Relaxed point defects in AlSiSe (R-3m)

Each is one defect in a periodic cell, named by the atoms that it adds and removes. Nearby atoms may have rearranged, and its site needn't be the most stable one. Unless it was free, the lattice is the bulk crystal's, which may come from another functional.

One Al vacancy (Al15Se16Si16, charge -1), relaxed in r2SCAN+rVV10:
47
Lattice="1.9011 -9.8786 0 -9.5057 -3.2929 0 0 -4.3905 -11.2196" pbc="T T T"
Se -5.708 -12.051 -9.577
Se -3.815 -8.766 -9.586
Se -7.613 -15.365 -9.492
Se -3.832 -15.369 -9.509
Se -1.878 -12.071 -9.535
Se -7.625 -8.763 -9.489
Se -0.003 -8.727 -9.53
Se -1.9 -5.471 -9.5
Al -7.602 -13.137 -8.451
Al -3.808 -13.146 -8.461
Al -1.911 -9.856 -8.471
Al 0.005 -13.169 -8.39
Al -5.688 -9.873 -8.443
Al -7.624 -6.582 -8.379
Al -3.813 -6.594 -8.439
Al -0.007 -6.559 -8.376
Si -1.929 -9.865 -6.053
Si -7.607 -13.164 -6.032
Si -3.812 -13.148 -6.046
Si -5.696 -9.877 -6.015
Si -3.808 -6.581 -6.02
Si -7.556 -6.555 -5.924
Si 0 -6.624 -5.909
Si -1.963 -3.256 -5.939
Si -0.009 -4.372 -5.464
Si -5.696 -14.22 -5.189
Si -7.566 -10.994 -5.166
Si -3.799 -10.974 -5.195
Si -0.025 -10.919 -5.207
Si -5.667 -7.702 -5.156
Si -1.938 -7.703 -5.176
Si -3.856 -4.397 -5.184
Al -3.787 -10.995 -2.751
Al 0.067 -10.987 -2.757
Al -7.578 -10.912 -2.712
Al -5.757 -7.751 -2.702
Al -1.91 -7.632 -2.729
Al -3.765 -4.462 -2.734
Al -7.658 -4.424 -2.745
Se 0 -2.325 -1.952
Se -1.824 -5.456 -1.88
Se -7.676 -8.754 -1.819
Se -5.679 -12.101 -1.682
Se -3.781 -8.811 -1.676
Se 0.013 -8.782 -1.706
Se -5.717 -5.51 -1.696
Se -3.781 -2.212 -1.712

One Al vacancy (Al15Se16Si16, charge -3), relaxed in r2SCAN+rVV10:
47
Lattice="1.9011 -9.8786 0 -9.5057 -3.2929 0 0 -4.3905 -11.2196" pbc="T T T"
Se -3.808 -15.342 -9.559
Se -1.917 -12.054 -9.589
Se -0.012 -8.768 -9.58
Se -7.612 -15.36 -9.518
Se -5.715 -12.046 -9.541
Se -7.616 -8.756 -9.525
Se -3.822 -8.753 -9.54
Se -1.909 -5.469 -9.52
Al -3.795 -13.152 -8.457
Al -1.897 -9.869 -8.471
Al -7.627 -13.155 -8.445
Al -0.018 -13.152 -8.396
Al -5.717 -9.855 -8.424
Al -7.608 -6.573 -8.378
Al -3.814 -6.557 -8.426
Al -0.002 -6.58 -8.397
Si -7.613 -13.154 -6.023
Si -3.801 -13.181 -6.032
Si -5.718 -9.868 -6.004
Si -1.891 -9.873 -6.043
Si -7.669 -6.617 -5.976
Si -3.82 -6.583 -6.008
Si -0.003 -6.517 -5.993
Si -1.854 -3.319 -5.994
Si -5.71 -14.276 -5.226
Si -7.623 -10.966 -5.192
Si -3.796 -10.978 -5.244
Si 0 -10.986 -5.217
Si -5.722 -7.673 -5.187
Si -1.893 -7.677 -5.228
Si -3.792 -4.382 -5.209
Si -0.016 -4.39 -4.986
Al -3.774 -11.001 -2.81
Al 0.104 -11 -2.772
Al -1.898 -7.596 -2.782
Al -3.737 -4.48 -2.766
Al -7.69 -4.445 -2.782
Al -7.579 -10.883 -2.742
Al -5.778 -7.762 -2.74
Se -5.66 -12.099 -1.752
Se -3.765 -8.819 -1.755
Se 0.005 -8.768 -1.751
Se -5.724 -5.508 -1.75
Se -3.775 -2.218 -1.75
Se -7.577 -8.805 -1.668
Se -1.928 -5.521 -1.7
Se 0.005 -2.176 -1.708

One Al vacancy (Al15Se16Si16, charge -2, atomic moments summing to 0.4 μB), relaxed in r2SCAN+rVV10:
47
Lattice="1.9011 -9.8786 0 -9.5057 -3.2929 0 0 -4.3905 -11.2196" pbc="T T T"
Se -1.895 -12.065 -9.56
Se -5.715 -12.049 -9.559
Se -3.82 -8.759 -9.564
Se -0.01 -8.749 -9.56
Se -7.612 -15.362 -9.504
Se -3.821 -15.354 -9.534
Se -7.624 -8.759 -9.508
Se -1.904 -5.472 -9.512
Al -3.803 -13.147 -8.459
Al -1.905 -9.863 -8.472
Al -0.006 -13.162 -8.396
Al -7.618 -13.145 -8.447
Al -5.705 -9.863 -8.433
Al -7.614 -6.578 -8.382
Al -3.815 -6.576 -8.432
Al -0.006 -6.574 -8.391
Si -7.609 -13.163 -6.025
Si -3.808 -13.161 -6.038
Si -5.709 -9.872 -6.008
Si -1.912 -9.865 -6.048
Si -7.586 -6.573 -5.96
Si -3.808 -6.579 -6.012
Si 0 -6.597 -5.964
Si -1.932 -3.274 -5.975
Si -0.009 -4.38 -5.279
Si -5.699 -14.242 -5.199
Si -7.591 -10.987 -5.171
Si -3.798 -10.973 -5.218
Si -0.018 -10.945 -5.204
Si -5.684 -7.687 -5.165
Si -1.916 -7.694 -5.191
Si -3.832 -4.389 -5.187
Al -3.78 -11 -2.776
Al 0.088 -10.987 -2.762
Al -7.675 -4.428 -2.758
Al -7.578 -10.905 -2.723
Al -5.761 -7.755 -2.717
Al -1.908 -7.617 -2.746
Al -3.755 -4.474 -2.745
Se -7.632 -8.777 -1.758
Se -1.866 -5.482 -1.798
Se 0.003 -2.265 -1.838
Se -5.669 -12.096 -1.705
Se -3.775 -8.819 -1.704
Se 0.007 -8.774 -1.718
Se -5.724 -5.508 -1.718
Se -3.773 -2.216 -1.734

One Si vacancy (Al16Se16Si15, charge +2), loosely relaxed in r2SCAN+rVV10:
47
Lattice="1.9011 -9.8786 0 -9.5057 -3.2929 0 0 -4.3905 -11.2196" pbc="T T T"
Se -3.769 -15.366 -9.584
Se -5.654 -12.089 -9.574
Se -7.575 -8.777 -9.579
Se -3.744 -8.809 -9.581
Se 0.035 -8.778 -9.566
Se -7.642 -15.385 -9.479
Se -1.877 -5.417 -9.5
Se -1.724 -12.16 -9.289
Al -7.587 -6.575 -8.557
Al -7.562 -13.156 -8.476
Al -3.768 -13.191 -8.453
Al -5.659 -9.889 -8.502
Al -3.771 -6.609 -8.505
Al 0.017 -6.566 -8.548
Al -1.848 -9.877 -8.445
Al 0.178 -13.261 -8.123
Si -5.696 -9.883 -6.067
Si -0.055 -6.808 -6.112
Si -3.792 -6.589 -6.071
Si -7.364 -6.396 -6.123
Si -7.596 -13.177 -6.046
Si -3.703 -13.179 -6.029
Si -1.846 -9.97 -6.024
Si -1.504 -3.542 -5.578
Si -7.605 -10.958 -5.2
Si -3.818 -10.973 -5.163
Si -5.696 -7.699 -5.192
Si -1.958 -7.72 -5.15
Si -3.733 -4.439 -5.151
Si -5.702 -14.203 -5.125
Si 0.074 -11.029 -5.149
Al -0.307 -4.23 -3.245
Al -7.707 -10.961 -2.779
Al -5.772 -7.628 -2.773
Al -3.876 -10.948 -2.724
Al -0.073 -10.913 -2.721
Al -1.982 -7.674 -2.715
Al -7.669 -4.351 -2.689
Al -3.901 -4.386 -2.725
Se -7.879 -8.634 -2.072
Se -1.908 -5.42 -1.8
Se -0.088 -2.248 -1.786
Se -3.867 -2.176 -1.668
Se -5.805 -12.016 -1.641
Se -3.903 -8.745 -1.641
Se -0.072 -8.74 -1.626
Se -5.779 -5.474 -1.621

One Si vacancy (Al16Se16Si15, charge -2), relaxed in r2SCAN+rVV10:
47
Lattice="1.9011 -9.8786 0 -9.5057 -3.2929 0 0 -4.3905 -11.2196" pbc="T T T"
Se -1.883 -12.051 -9.498
Se -5.731 -12.024 -9.529
Se -3.847 -8.732 -9.536
Se -7.627 -15.36 -9.429
Se -3.845 -15.352 -9.449
Se -7.66 -8.739 -9.409
Se -0.02 -8.681 -9.436
Se -1.896 -5.445 -9.429
Al -7.619 -13.132 -8.394
Al -3.818 -13.118 -8.427
Al -5.717 -9.846 -8.381
Al -1.94 -9.835 -8.433
Al -3.813 -6.559 -8.373
Al -0.015 -13.145 -8.285
Al -7.633 -6.558 -8.269
Al -0.027 -6.521 -8.217
Si -7.605 -13.201 -5.985
Si -3.814 -13.11 -6.023
Si -5.714 -9.868 -5.953
Si -1.965 -9.84 -6.027
Si -3.759 -6.559 -5.96
Si -7.53 -6.557 -5.85
Si -1.958 -3.254 -5.864
Si 0.017 -6.594 -5.774
Si -5.655 -14.217 -5.19
Si -3.809 -10.957 -5.154
Si -0.073 -10.905 -5.208
Si -3.878 -4.364 -5.154
Si -7.572 -11.04 -5.133
Si -5.619 -7.677 -5.129
Si -1.909 -7.714 -5.129
Al 0.006 -4.307 -4.955
Al 0.055 -10.988 -2.783
Al -7.616 -4.441 -2.77
Al -7.535 -10.967 -2.698
Al -3.773 -11.031 -2.712
Al -5.713 -7.792 -2.694
Al -1.904 -7.686 -2.696
Al -3.781 -4.505 -2.721
Se 0.008 -2.442 -2.154
Se -1.816 -5.485 -1.878
Se -7.67 -8.781 -1.848
Se 0.046 -8.815 -1.659
Se -5.723 -5.556 -1.655
Se -3.753 -2.249 -1.689
Se -5.656 -12.155 -1.623
Se -3.768 -8.858 -1.609

One Si vacancy (Al16Se16Si15, charge -4), relaxed in r2SCAN+rVV10:
47
Lattice="1.9011 -9.8786 0 -9.5057 -3.2929 0 0 -4.3905 -11.2196" pbc="T T T"
Se -1.966 -12.016 -9.64
Se -3.814 -15.305 -9.52
Se -5.759 -12.033 -9.479
Se -0.043 -8.761 -9.519
Se -3.846 -8.724 -9.478
Se -7.62 -15.375 -9.428
Se -7.64 -8.742 -9.45
Se -1.891 -5.445 -9.426
Al -7.674 -13.157 -8.389
Al -3.786 -13.122 -8.437
Al -1.912 -9.888 -8.439
Al -5.735 -9.842 -8.365
Al -3.831 -6.512 -8.383
Al -0.079 -13.107 -8.334
Al -7.618 -6.582 -8.276
Al 0.004 -6.546 -8.278
Si -7.604 -13.214 -5.969
Si -3.81 -13.163 -6.003
Si -1.911 -9.881 -6.004
Si -3.773 -6.562 -5.966
Si -1.916 -3.283 -5.953
Si -5.704 -9.879 -5.945
Si -7.597 -6.607 -5.887
Si 0.029 -6.58 -5.886
Si -5.677 -14.278 -5.172
Si -7.592 -11.032 -5.158
Si -3.788 -10.988 -5.179
Si -0.025 -10.98 -5.161
Si -5.656 -7.669 -5.16
Si -1.88 -7.703 -5.186
Si -3.816 -4.365 -5.163
Al -0.038 -4.362 -4.924
Al -3.757 -11.016 -2.752
Al 0.133 -11.016 -2.723
Al -7.541 -10.93 -2.726
Al -5.73 -7.783 -2.729
Al -1.894 -7.611 -2.742
Al -7.685 -4.459 -2.731
Al -3.72 -4.502 -2.729
Se -7.617 -8.79 -1.763
Se -5.635 -12.114 -1.679
Se -3.752 -8.838 -1.685
Se 0.022 -8.762 -1.71
Se -5.723 -5.538 -1.71
Se -3.749 -2.24 -1.7
Se -1.937 -5.553 -1.627
Se 0.024 -2.16 -1.604

One Si vacancy (Al16Se16Si15, charge +1, atomic moments summing to 0.4 μB), loosely relaxed in r2SCAN+rVV10:
47
Lattice="1.9011 -9.8786 0 -9.5057 -3.2929 0 0 -4.3905 -11.2196" pbc="T T T"
Se -3.768 -15.389 -9.553
Se -5.653 -12.1 -9.57
Se -7.558 -8.8 -9.586
Se -3.739 -8.811 -9.58
Se -7.621 -15.413 -9.458
Se 0.05 -8.778 -9.547
Se -1.847 -5.437 -9.476
Se -1.732 -12.164 -9.279
Al -7.557 -13.18 -8.459
Al -5.649 -9.899 -8.487
Al -7.576 -6.619 -8.501
Al -3.751 -6.612 -8.483
Al 0.053 -6.575 -8.479
Al -3.773 -13.205 -8.44
Al -1.841 -9.876 -8.437
Al 0.176 -13.27 -8.102
Si -7.465 -6.555 -6.065
Si -3.772 -6.571 -6.055
Si -7.604 -13.196 -6.035
Si -3.765 -13.189 -6.022
Si -5.673 -9.897 -6.048
Si -1.864 -9.903 -6.02
Si 0.042 -6.628 -6.036
Si -1.633 -3.453 -5.58
Si -5.724 -14.274 -5.152
Si -7.575 -10.99 -5.209
Si -3.799 -10.978 -5.171
Si -5.654 -7.708 -5.205
Si -1.898 -7.66 -5.171
Si -3.8 -4.416 -5.151
Si 0.02 -10.974 -5.145
Al -0.327 -4.226 -3.407
Al -7.696 -10.953 -2.796
Al -5.771 -7.635 -2.793
Al -3.865 -10.951 -2.734
Al -0.073 -10.896 -2.722
Al -1.971 -7.652 -2.742
Al -7.68 -4.365 -2.721
Al -3.912 -4.383 -2.729
Se -7.899 -8.617 -2.12
Se -1.889 -5.393 -1.847
Se -0.094 -2.276 -1.84
Se -5.795 -12.027 -1.656
Se -3.888 -8.744 -1.658
Se -3.865 -2.172 -1.658
Se -0.066 -8.721 -1.621
Se -5.787 -5.48 -1.622

One Si vacancy (Al16Se16Si15, charge -1, atomic moments summing to 0.4 μB), loosely relaxed in r2SCAN+rVV10:
47
Lattice="1.9011 -9.8786 0 -9.5057 -3.2929 0 0 -4.3905 -11.2196" pbc="T T T"
Se -5.721 -12.056 -9.576
Se -3.814 -8.77 -9.58
Se -7.611 -15.388 -9.418
Se -3.87 -15.399 -9.402
Se -1.81 -12.115 -9.432
Se -7.631 -8.761 -9.426
Se -0.002 -8.692 -9.419
Se -1.868 -5.462 -9.432
Al -3.812 -13.138 -8.463
Al -1.922 -9.869 -8.46
Al -7.597 -13.158 -8.412
Al -5.689 -9.879 -8.423
Al -3.787 -6.592 -8.419
Al 0.07 -13.208 -8.182
Al -7.663 -6.617 -8.218
Al 0.004 -6.516 -8.217
Si -3.837 -13.142 -6.06
Si -1.944 -9.858 -6.056
Si -7.619 -13.196 -6
Si -5.693 -9.88 -5.986
Si -3.786 -6.559 -6.003
Si -7.68 -6.684 -5.765
Si 0.047 -6.46 -5.761
Si -1.797 -3.356 -5.737
Si -5.7 -14.261 -5.18
Si -7.581 -11.01 -5.169
Si -3.813 -10.97 -5.156
Si -0.07 -10.945 -5.232
Si -5.657 -7.683 -5.162
Si -1.906 -7.684 -5.176
Si -3.867 -4.349 -5.225
Al -0.085 -4.332 -4.134
Al 0.003 -10.955 -2.814
Al -1.902 -7.699 -2.76
Al -7.597 -4.385 -2.765
Al -3.824 -4.415 -2.806
Al -7.582 -10.97 -2.75
Al -3.79 -10.992 -2.708
Al -5.703 -7.715 -2.743
Se -0.002 -2.422 -2.159
Se -7.773 -8.691 -2.054
Se -1.717 -5.384 -2.141
Se 0.018 -8.798 -1.651
Se -3.773 -2.216 -1.672
Se -5.698 -12.09 -1.609
Se -3.788 -8.792 -1.609
Se -5.693 -5.502 -1.648

One Si vacancy (Al16Se16Si15, charge -3, atomic moments summing to 0.3 μB), relaxed in r2SCAN+rVV10:
47
Lattice="1.9011 -9.8786 0 -9.5057 -3.2929 0 0 -4.3905 -11.2196" pbc="T T T"
Se -3.802 -15.335 -9.508
Se -1.902 -12.053 -9.543
Se -5.71 -12.045 -9.495
Se -0.008 -8.758 -9.525
Se -3.819 -8.745 -9.497
Se -7.607 -15.375 -9.43
Se -7.622 -8.751 -9.447
Se -1.886 -5.458 -9.437
Al -7.624 -13.149 -8.395
Al -3.781 -13.144 -8.412
Al -5.71 -9.853 -8.374
Al -1.895 -9.869 -8.428
Al -3.809 -6.55 -8.376
Al -0.015 -13.15 -8.303
Al -7.591 -6.573 -8.295
Al 0.009 -6.576 -8.299
Si -7.606 -13.193 -5.975
Si -3.821 -13.15 -5.988
Si -1.928 -9.856 -6.001
Si -3.778 -6.567 -5.957
Si -5.719 -9.866 -5.95
Si -7.568 -6.582 -5.899
Si 0.018 -6.601 -5.895
Si -1.935 -3.27 -5.909
Si -5.686 -14.26 -5.179
Si -3.805 -10.968 -5.18
Si -0.041 -10.945 -5.179
Si -1.891 -7.695 -5.165
Si -3.84 -4.368 -5.159
Si -7.597 -11.018 -5.149
Si -5.661 -7.669 -5.142
Al -0.005 -4.372 -4.99
Al -3.789 -11.006 -2.746
Al 0.079 -10.982 -2.741
Al -7.567 -10.917 -2.707
Al -5.752 -7.772 -2.702
Al -1.913 -7.616 -2.725
Al -3.772 -4.489 -2.722
Al -7.687 -4.442 -2.745
Se -0.012 -2.245 -1.774
Se -5.665 -12.118 -1.671
Se -7.602 -8.802 -1.706
Se -3.768 -8.832 -1.666
Se 0.007 -8.762 -1.688
Se -5.748 -5.529 -1.689
Se -1.929 -5.512 -1.703
Se -3.777 -2.226 -1.706

One Se vacancy (Al16Se15Si16, charge +2), relaxed in r2SCAN+rVV10:
47
Lattice="1.9011 -9.8786 0 -9.5057 -3.2929 0 0 -4.3905 -11.2196" pbc="T T T"
Se -3.753 -15.362 -9.63
Se -7.582 -15.321 -9.581
Se -5.711 -12.075 -9.591
Se -1.881 -11.987 -9.624
Se -7.64 -8.799 -9.618
Se -3.823 -8.774 -9.577
Se -1.888 -5.441 -9.572
Al -3.754 -13.188 -8.52
Al -0.007 -13.092 -8.466
Al -5.754 -9.881 -8.461
Al -7.536 -6.579 -8.52
Al -3.785 -6.571 -8.448
Al -7.246 -13.35 -8.266
Al -2.263 -10.04 -8.275
Al -0.011 -6.188 -8.282
Si -3.787 -13.172 -6.08
Si -7.588 -6.6 -6.084
Si -5.703 -9.869 -6.035
Si -3.814 -6.58 -6.024
Si -1.917 -3.297 -6.045
Si -7.647 -13.146 -5.913
Si -1.872 -9.855 -5.919
Si -0.002 -6.651 -5.93
Si -5.685 -14.283 -5.272
Si 0.005 -4.389 -5.281
Si -7.57 -10.959 -5.161
Si -3.812 -10.992 -5.239
Si -0.005 -11.015 -5.173
Si -5.706 -7.685 -5.22
Si -1.94 -7.666 -5.163
Si -3.808 -4.391 -5.225
Al -3.795 -10.995 -2.782
Al -5.709 -7.699 -2.782
Al -7.595 -4.41 -2.815
Al -3.802 -4.4 -2.787
Al 0.008 -4.42 -2.822
Al -7.604 -10.988 -2.725
Al -0.002 -10.993 -2.737
Al -1.912 -7.689 -2.727
Se -5.685 -12.11 -1.7
Se -7.612 -8.783 -1.681
Se -3.815 -8.81 -1.684
Se -0.004 -8.798 -1.659
Se -5.7 -5.503 -1.707
Se -1.885 -5.477 -1.693
Se -3.802 -2.218 -1.678
Se 0.022 -2.233 -1.728

One Se vacancy (Al16Se15Si16, charge -2), loosely relaxed in r2SCAN+rVV10:
47
Lattice="1.9011 -9.8786 0 -9.5057 -3.2929 0 0 -4.3905 -11.2196" pbc="T T T"
Se -2.001 -5.363 -9.563
Se -7.632 -15.315 -9.499
Se -3.852 -15.336 -9.505
Se -5.787 -12.078 -9.478
Se -1.895 -11.801 -9.451
Se -3.923 -8.756 -9.549
Se -7.829 -8.926 -9.45
Al -3.813 -13.074 -8.475
Al -0.058 -13.072 -8.479
Al -5.798 -9.871 -8.48
Al -1.602 -9.333 -8.474
Al -0.359 -7.034 -8.47
Al -7.685 -6.627 -8.476
Al -3.791 -6.59 -8.489
Al -7.935 -13.018 -8.422
Si -1.823 -9.84 -6.057
Si -7.547 -13.202 -5.984
Si -3.763 -13.18 -6.034
Si -5.686 -9.899 -6.034
Si 0.013 -6.657 -6.049
Si -7.57 -6.606 -6.037
Si -3.754 -6.608 -6.035
Si -1.875 -3.288 -6.033
Si -3.736 -10.966 -5.27
Si 0.027 -4.439 -5.274
Si -5.644 -14.299 -5.195
Si -7.576 -11.005 -5.191
Si 0.04 -10.98 -5.182
Si -5.665 -7.702 -5.225
Si -3.764 -4.41 -5.221
Si -1.871 -7.694 -5.137
Al -7.568 -11.019 -2.783
Al -3.755 -10.994 -2.832
Al 0.046 -10.998 -2.777
Al -5.665 -7.711 -2.79
Al -7.535 -4.439 -2.777
Al -3.766 -4.419 -2.785
Al 0.04 -4.432 -2.842
Al -1.871 -7.697 -2.727
Se -5.642 -12.111 -1.693
Se -7.571 -8.807 -1.69
Se -3.778 -8.828 -1.659
Se -1.843 -5.481 -1.653
Se 0.055 -2.25 -1.697
Se -3.77 -2.222 -1.69
Se 0.042 -8.81 -1.646
Se -5.642 -5.536 -1.642

One Se vacancy (Al16Se15Si16, charge -4), loosely relaxed in r2SCAN+rVV10:
47
Lattice="1.9011 -9.8786 0 -9.5057 -3.2929 0 0 -4.3905 -11.2196" pbc="T T T"
Se -1.903 -11.977 -9.564
Se -7.632 -8.741 -9.554
Se -7.576 -15.261 -9.514
Se -3.745 -15.348 -9.461
Se -5.726 -12.094 -9.523
Se -3.79 -8.802 -9.465
Se -1.841 -5.43 -9.475
Al -3.781 -13.08 -8.513
Al 0.003 -13.056 -8.52
Al -5.766 -9.889 -8.517
Al 0.01 -7.211 -8.51
Al -7.624 -6.57 -8.511
Al -3.67 -6.621 -8.461
Al -8.124 -12.836 -8.445
Al -1.403 -9.565 -8.427
Si -3.811 -13.162 -6.056
Si 0.008 -6.656 -6.064
Si -7.612 -6.579 -6.052
Si -1.903 -3.252 -6.054
Si -7.638 -13.156 -6.021
Si -5.736 -9.901 -6.045
Si -1.894 -9.884 -6.009
Si -3.769 -6.602 -6.01
Si -0.012 -4.432 -5.284
Si -5.717 -14.256 -5.223
Si -3.81 -10.978 -5.208
Si -5.705 -7.693 -5.236
Si -1.873 -7.707 -5.159
Si -3.799 -4.381 -5.235
Si -7.61 -10.99 -5.146
Si -0.004 -10.968 -5.142
Al 0.003 -4.412 -2.863
Al -3.833 -11.026 -2.791
Al -5.707 -7.705 -2.799
Al -1.88 -7.719 -2.766
Al -7.585 -4.397 -2.793
Al -3.807 -4.393 -2.8
Al -7.609 -11.01 -2.747
Al -0.006 -10.995 -2.745
Se -7.613 -8.777 -1.671
Se -3.821 -8.813 -1.668
Se -5.677 -5.521 -1.661
Se -1.881 -5.485 -1.683
Se 0.026 -2.237 -1.671
Se -5.713 -12.116 -1.591
Se -0.001 -8.812 -1.608
Se -3.816 -2.23 -1.639

One Se vacancy (Al16Se15Si16, charge -1, atomic moments summing to 0.3 μB), relaxed in r2SCAN+rVV10:
47
Lattice="1.9011 -9.8786 0 -9.5057 -3.2929 0 0 -4.3905 -11.2196" pbc="T T T"
Se -7.628 -15.325 -9.53
Se -3.842 -15.336 -9.524
Se -5.757 -12.065 -9.526
Se -1.855 -11.862 -9.478
Se -7.758 -8.919 -9.475
Se -3.834 -8.75 -9.525
Se -1.94 -5.464 -9.528
Al -3.793 -13.084 -8.475
Al -0.022 -13.13 -8.471
Al -5.742 -9.872 -8.466
Al -1.613 -9.458 -8.466
Al -0.223 -7.012 -8.464
Al -7.665 -6.629 -8.474
Al -3.823 -6.57 -8.463
Al -7.791 -13.071 -8.44
Si -7.588 -13.177 -5.994
Si -3.776 -13.167 -6.038
Si -5.696 -9.889 -6.026
Si -1.862 -9.839 -6.04
Si -7.589 -6.603 -6.039
Si -3.778 -6.597 -6.016
Si -0.007 -6.636 -6.037
Si -1.889 -3.288 -6.031
Si 0.012 -4.424 -5.262
Si -5.67 -14.284 -5.235
Si -7.595 -10.983 -5.192
Si -3.763 -10.965 -5.249
Si 0.009 -10.977 -5.195
Si -5.686 -7.695 -5.217
Si -3.782 -4.398 -5.218
Si -1.89 -7.686 -5.136
Al -7.586 -10.999 -2.771
Al -3.769 -10.986 -2.81
Al 0.019 -10.994 -2.777
Al -5.685 -7.703 -2.781
Al -7.564 -4.418 -2.806
Al -3.779 -4.406 -2.782
Al 0.021 -4.423 -2.828
Al -1.89 -7.691 -2.72
Se -5.664 -12.105 -1.699
Se -7.592 -8.796 -1.676
Se -3.796 -8.814 -1.652
Se 0.028 -8.808 -1.652
Se -5.673 -5.513 -1.671
Se -1.863 -5.477 -1.652
Se -3.784 -2.215 -1.677
Se 0.037 -2.23 -1.714

One interstitial Al atom (Al17Se16Si16, charge +3), relaxed in r2SCAN+rVV10:
49
Lattice="1.9011 -9.8786 0 -9.5057 -3.2929 0 0 -4.3905 -11.2196" pbc="T T T"
Se -7.528 -15.3 -9.554
Se -1.908 -12.081 -9.565
Se -3.774 -8.781 -9.639
Se 0.032 -8.763 -9.567
Se -7.622 -8.728 -9.564
Se -1.882 -5.468 -9.618
Se -3.897 -15.307 -9.528
Se -5.704 -12.152 -9.549
Al -0.049 -13.213 -8.458
Al -1.874 -9.87 -8.482
Al -5.688 -9.782 -8.525
Al -3.722 -6.619 -8.534
Al -0.002 -6.573 -8.455
Al -7.646 -13.133 -8.37
Al -3.762 -13.13 -8.368
Al -7.626 -6.605 -8.351
Si -5.701 -9.91 -6.085
Si -3.814 -6.565 -6.072
Si -7.608 -13.188 -5.96
Si -3.792 -13.179 -5.959
Si -1.885 -9.884 -6.047
Si -0.023 -6.585 -6.005
Si -1.855 -3.282 -5.986
Si -7.614 -6.568 -5.927
Si -7.608 -10.974 -5.269
Si -3.792 -10.965 -5.268
Si -5.686 -7.705 -5.305
Si -0.009 -10.976 -5.182
Si -1.939 -7.698 -5.243
Si -3.771 -4.395 -5.223
Si 0.02 -4.414 -5.157
Si -5.699 -14.243 -5.143
Al -7.638 -11.022 -2.86
Al -3.756 -11.02 -2.858
Al -5.672 -7.669 -2.881
Al -1.843 -7.646 -2.771
Al -3.794 -4.406 -2.773
Al -0.017 -10.99 -2.746
Al -7.61 -4.489 -2.704
Al -0.074 -4.363 -2.696
Se -5.697 -12.001 -1.679
Se -3.87 -8.852 -1.677
Se -7.501 -8.844 -1.701
Se 0.014 -8.78 -1.663
Se -5.678 -5.548 -1.665
Se -3.826 -2.216 -1.662
Se -1.915 -5.511 -1.611
Se -0.018 -2.201 -1.591
Al -5.702 -9.876 -0.004

One interstitial Al atom (Al17Se16Si16, charge -1), loosely relaxed in r2SCAN+rVV10:
49
Lattice="1.9011 -9.8786 0 -9.5057 -3.2929 0 0 -4.3905 -11.2196" pbc="T T T"
Se -3.864 -15.429 -9.707
Se -1.83 -12.049 -9.679
Se 0.092 -8.607 -9.708
Se -1.859 -5.523 -9.683
Se -7.516 -15.28 -9.632
Se -5.57 -12.027 -9.556
Se -3.718 -8.789 -9.533
Se -7.553 -8.739 -9.543
Al -7.538 -13.042 -8.578
Al -3.652 -13.292 -8.502
Al -5.618 -9.854 -8.474
Al -1.667 -9.858 -8.498
Al -3.821 -6.552 -8.549
Al -7.613 -6.528 -8.51
Al 0.009 -6.505 -8.524
Al -1.117 -13.961 -8.027
Al 0.23 -11.604 -7.893
Si -3.815 -13.157 -6.058
Si -7.6 -13.142 -6.094
Si -1.895 -9.829 -6.051
Si -3.802 -6.558 -6.078
Si -0.016 -6.558 -6.075
Si -7.604 -6.535 -6.064
Si -5.699 -9.843 -6.036
Si -1.923 -3.261 -5.885
Si -3.788 -10.957 -5.252
Si -7.615 -10.943 -5.252
Si -5.713 -14.237 -5.216
Si 0.004 -10.886 -5.153
Si -5.711 -7.643 -5.233
Si -1.904 -7.642 -5.218
Si -3.856 -4.395 -5.164
Si 0.03 -4.376 -5.234
Al -7.627 -10.965 -2.819
Al -3.796 -10.972 -2.83
Al -1.889 -7.656 -2.792
Al -5.715 -7.645 -2.805
Al -7.613 -4.387 -2.79
Al 0 -4.37 -2.789
Al 0.008 -10.935 -2.713
Al -3.827 -4.394 -2.725
Se -5.712 -12.052 -1.725
Se -7.597 -8.773 -1.704
Se -3.801 -8.77 -1.735
Se -1.894 -5.469 -1.663
Se -3.812 -2.176 -1.673
Se -0.001 -2.187 -1.654
Se 0.006 -8.737 -1.641
Se -5.73 -5.486 -1.632

One interstitial Al atom (Al17Se16Si16, charge -3), loosely relaxed in r2SCAN+rVV10:
49
Lattice="1.9011 -9.8786 0 -9.5057 -3.2929 0 0 -4.3905 -11.2196" pbc="T T T"
Se -7.464 -15.432 -9.753
Se -2.037 -12.141 -9.701
Se 0.03 -8.623 -9.686
Se -7.485 -8.799 -9.565
Se -3.64 -15.411 -9.465
Se -3.628 -8.827 -9.368
Se -5.779 -12.14 -9.33
Se -1.848 -5.324 -9.35
Al -7.545 -6.596 -8.542
Al 0.063 -6.523 -8.485
Al -3.798 -13.174 -8.419
Al -1.492 -10.106 -8.412
Al -5.595 -9.881 -8.409
Al -0.045 -12.624 -8.338
Al 1.3 -10.228 -8.308
Al -3.616 -6.626 -8.342
Si -7.591 -6.557 -6.15
Si 0.063 -6.567 -6.055
Si -7.618 -13.183 -5.962
Si -3.763 -13.185 -5.996
Si -5.667 -9.869 -5.987
Si -1.814 -9.897 -5.99
Si -1.898 -3.253 -5.951
Si -3.763 -6.588 -5.927
Si 0.051 -4.363 -5.265
Si -5.686 -14.283 -5.226
Si -7.574 -10.97 -5.196
Si -3.741 -10.977 -5.234
Si -5.717 -7.661 -5.245
Si -1.809 -7.686 -5.213
Si -3.778 -4.385 -5.135
Si 0.034 -10.98 -5.034
Al -6.304 -7.313 -2.918
Al 0.418 -4.063 -2.862
Al -7.579 -11.018 -2.765
Al -3.781 -10.95 -2.828
Al -1.823 -7.577 -2.812
Al -7.603 -4.927 -2.836
Al -3.746 -4.371 -2.708
Al -0.013 -10.935 -2.63
Se -3.846 -8.674 -1.985
Se -5.655 -12.149 -1.82
Se -1.736 -5.38 -1.821
Se 0.002 -8.724 -1.621
Se -3.831 -2.159 -1.618
Se -7.598 -8.908 -1.53
Se -5.571 -5.421 -1.507
Se -0.085 -2.093 -1.452
Al -5.506 -9.818 -0.064
